Relaxed crystal structures

BaVO3 (C2221), relaxed in r2SCAN+U:
{"group": "C222_1", "cell": {"a": 5.67, "b": 9.896, "c": 9.389}, "sites": [["Ba", "4a", 0.0047, 0, 0], ["Ba", "4b", 0, 0.3375, 0.25], ["V", "8c", 0.0061, 0.3316, 0.8883], ["O", "4a", 0.5034, 0, 0], ["O", "4b", 0, 0.8163, 0.25], ["O", "8c", 0.221, 0.403, 0.7433], ["O", "8c", 0.2429, 0.2531, 0.996]]}

SrVO3 (C2221), relaxed in r2SCAN:
{"group": "C222_1", "cell": {"a": 5.497, "b": 9.511, "c": 9.145}, "sites": [["Sr", "4a", 0.0144, 0, 0], ["Sr", "4b", 0, 0.3348, 0.25], ["V", "8c", 0.0147, 0.3331, 0.8882], ["O", "4a", 0.5257, 0, 0], ["O", "4b", 0, 0.8216, 0.25], ["O", "8c", 0.2313, 0.4104, 0.7406], ["O", "8c", 0.2755, 0.2501, 0.9911]]}

RaVO3 (P63/mmc), relaxed in r2SCAN:
{"group": "P6_3/mmc", "cell": {"a": 5.783, "c": 9.396}, "sites": [["Ra", "2a", 0, 0, 0], ["Ra", "2c", "1/3", "2/3", 0.25], ["V", "4f", "1/3", "2/3", 0.6114], ["O", "6g", 0.5, 0, 0], ["O", "6h", 0.8105, 0.621, 0.25]]}

ZnVO3 (Cc), relaxed in r2SCAN:
{"group": "Cc", "cell": {"a": 8.811, "b": 5.014, "c": 5.349, "beta": 122.75}, "sites": [["Zn", "4a", 0, 0.2352, 0], ["V", "4a", 0.231, 0.2422, 0.6646], ["O", "4a", 0.1342, 0.0467, 0.8594], ["O", "4a", 0.2612, 0.4345, 0.3729], ["O", "4a", 0.4508, 0.1166, 0.8782]]}

BaVO3 (P63/mmc), relaxed in PBEsol:
{"group": "P6_3/mmc", "cell": {"a": 5.63, "c": 9.182}, "sites": [["Ba", "2a", 0, 0, 0], ["Ba", "2c", "1/3", "2/3", 0.25], ["V", "4f", "1/3", "2/3", 0.6121], ["O", "6g", 0.5, 0, 0], ["O", "6h", 0.8169, 0.6338, 0.25]]}
